Relaxed structures: Fm-3m HfN(100) on Fd-3m Ca2Ta2O7(100)

5 cells of HfN(100) on 1 of Ca2Ta2O7(100), with [031] along [011]; the film is strained by +3.1% and +3.1% in the plane and −0.8% along its normal. The learned potential PET-MAD placed the film on the substrate, for up to three pairs of terminations. DFT then relaxed up to 6 Å on each side of the interface, with the rest of the substrate held and the rest of the film rigid, and the same atoms of each slab alone.

The interface (14 Ca, 30 Hf, 30 N, 49 O and 14 Ta atoms), relaxed in r2SCAN+rVV10:
137
Lattice="7.3624 0 0 0 7.3624 0 0 0 46.08" pbc="T T F"
O 6.198 1.762 6.572
Ca 4.042 1.666 7.893
Ta 7.317 1.799 7.984
O 1.456 0.627 8.518
O 0.443 3.461 8.457
O 3.702 3.273 9.125
O 6.111 5.891 9.071
O 5.98 1.492 9.243
O 3.764 0.005 9.616
Ca 5.628 3.789 10.158
Ta 1.981 0.118 10.346
Ca 1.924 3.752 10.312
Ta 5.646 7.126 10.257
O 0.133 7.338 10.993
O 2.337 5.907 11.401
O 2.256 1.55 11.472
O 0.037 3.694 11.598
O 5.164 5.869 11.644
O 5.15 1.343 11.697
O 3.668 3.697 12.214
Ca 7.352 1.842 12.856
Ta 3.79 1.857 12.856
Ta 3.693 5.524 12.909
Ca 7.355 5.497 12.908
O 3.681 0 13.587
O 0 0 14.182
O 2.261 2.261 14.182
O 5.101 2.261 14.182
O 2.261 5.101 14.182
O 5.101 5.101 14.182
O 0 3.681 14.777
Ca 1.841 0 15.484
Ca 5.522 0 15.484
Ta 1.841 3.681 15.484
Ta 5.522 3.681 15.484
O 3.681 3.681 16.19
O 3.681 0 16.785
O 1.42 2.261 16.785
O 5.943 2.261 16.785
O 1.42 5.101 16.785
O 5.943 5.101 16.785
O 0 0 17.38
Ta 0 1.841 18.087
Ca 3.681 1.841 18.087
Ta 0 5.522 18.087
Ca 3.681 5.522 18.087
O 0 3.681 18.793
O 1.42 1.42 19.388
O 5.943 1.42 19.388
O 3.681 3.681 19.388
O 1.42 5.943 19.388
O 5.943 5.943 19.388
O 3.681 0 19.983
Ca 1.857 3.749 20.701
Ca 5.526 3.747 20.673
Ta 1.841 7.317 20.674
Ta 5.518 7.306 20.701
O 0.003 7.361 21.358
O 2.264 5.942 21.918
O 2.136 1.522 22.022
O 7.345 3.785 21.979
O 5.127 5.961 22.042
O 5.237 1.402 22.098
O 3.853 3.642 22.409
Ca 7.337 1.832 23.027
Ta 3.664 1.813 23.099
Ca 0.147 5.66 23.276
Ta 3.663 5.431 23.386
O 3.539 7.343 23.822
O 2.092 4.653 24.156
O 0.24 0.218 24.431
O 3.441 2.379 24.869
O 4.55 4.854 24.948
Ca 1.9 0.666 25.639
Ta 2.878 4.071 25.983
O 1.234 3.059 26.192
O 2.39 5.923 26.311
N 3.094 3.889 28.143
N 1.632 0.887 28.233
N 6.066 2.386 28.244
Hf 0.802 3.108 28.185
Hf 6.775 0.147 28.348
Hf 3.948 1.666 28.332
Hf 5.353 4.633 28.31
N 0.127 5.338 28.285
Hf 2.377 6.094 28.296
N 4.617 6.837 28.268
N 6.801 0.176 30.429
N 3.85 1.673 30.429
N 0.906 3.121 30.429
Hf 3.111 3.875 30.419
N 5.316 4.597 30.416
Hf 1.643 0.928 30.508
Hf 6.077 2.393 30.535
Hf 0.162 5.322 30.538
N 2.368 6.09 30.502
Hf 4.577 6.814 30.546
Hf 6.795 0.183 32.69
Hf 3.858 1.648 32.686
Hf 0.893 3.12 32.696
N 3.103 3.862 32.721
Hf 5.328 4.616 32.686
Hf 2.374 6.073 32.709
N 1.645 0.924 32.755
N 6.05 2.399 32.769
N 0.188 5.332 32.769
N 4.575 6.809 32.774
N 6.792 0.183 34.95
Hf 1.639 0.919 34.95
N 3.847 1.656 34.95
Hf 6.056 2.392 34.95
N 0.902 3.128 34.95
Hf 3.111 3.864 34.95
N 5.32 4.601 34.95
Hf 0.166 5.337 34.95
N 2.375 6.073 34.95
Hf 4.584 6.809 34.95
Hf 6.796 0.183 37.182
N 1.642 0.919 37.209
Hf 3.851 1.656 37.182
N 6.059 2.392 37.209
Hf 0.906 3.128 37.182
N 3.114 3.864 37.209
Hf 5.323 4.601 37.182
N 0.169 5.337 37.209
Hf 2.378 6.073 37.182
N 4.587 6.809 37.209
Hf 1.644 0.919 39.316
Hf 6.061 2.392 39.316
Hf 3.116 3.864 39.316
Hf 0.171 5.337 39.316
Hf 4.588 6.809 39.316
N 6.798 0.182 39.49
N 3.853 1.655 39.49
N 0.908 3.127 39.49
N 5.326 4.6 39.49
N 2.381 6.072 39.49

The strained slab of Fm-3m HfN(100) alone (30 Hf and 30 N atoms), relaxed in r2SCAN+rVV10:
60
Lattice="7.3624 0 0 0 7.3624 0 0 0 25.6" pbc="T T F"
N 1.676 0.9 7.182
N 6.094 2.372 7.182
N 3.149 3.845 7.182
N 0.204 5.317 7.182
N 4.621 6.79 7.182
Hf 6.83 0.164 7.325
Hf 3.885 1.636 7.325
Hf 0.94 3.109 7.325
Hf 5.357 4.581 7.325
Hf 2.412 6.053 7.325
N 6.83 0.164 9.4
N 3.885 1.637 9.4
N 0.94 3.109 9.4
N 5.357 4.582 9.4
N 2.412 6.054 9.4
Hf 1.676 0.901 9.498
Hf 6.093 2.373 9.498
Hf 3.149 3.846 9.498
Hf 0.203 5.318 9.498
Hf 4.621 6.79 9.498
Hf 6.83 0.165 11.655
N 1.676 0.901 11.734
Hf 3.885 1.638 11.655
N 6.093 2.374 11.734
Hf 0.94 3.11 11.655
N 3.149 3.846 11.734
Hf 5.357 4.583 11.655
N 0.204 5.319 11.734
Hf 2.412 6.055 11.655
N 4.621 6.791 11.734
N 6.83 0.166 13.912
Hf 1.676 0.902 13.912
N 3.885 1.638 13.912
Hf 6.094 2.374 13.912
N 0.94 3.11 13.912
Hf 3.149 3.847 13.912
N 5.357 4.583 13.912
Hf 0.204 5.319 13.912
N 2.413 6.055 13.912
Hf 4.621 6.792 13.912
Hf 6.833 0.166 16.144
Hf 3.888 1.638 16.144
Hf 0.943 3.111 16.144
Hf 5.361 4.583 16.144
Hf 2.416 6.056 16.144
N 1.679 0.902 16.172
N 6.097 2.374 16.172
N 3.152 3.847 16.172
N 0.207 5.319 16.172
N 4.624 6.792 16.172
Hf 1.681 0.902 18.279
Hf 6.099 2.374 18.279
Hf 3.154 3.847 18.279
Hf 0.209 5.319 18.279
Hf 4.626 6.792 18.279
N 6.836 0.165 18.453
N 3.891 1.637 18.453
N 0.946 3.11 18.453
N 5.363 4.582 18.453
N 2.418 6.055 18.453
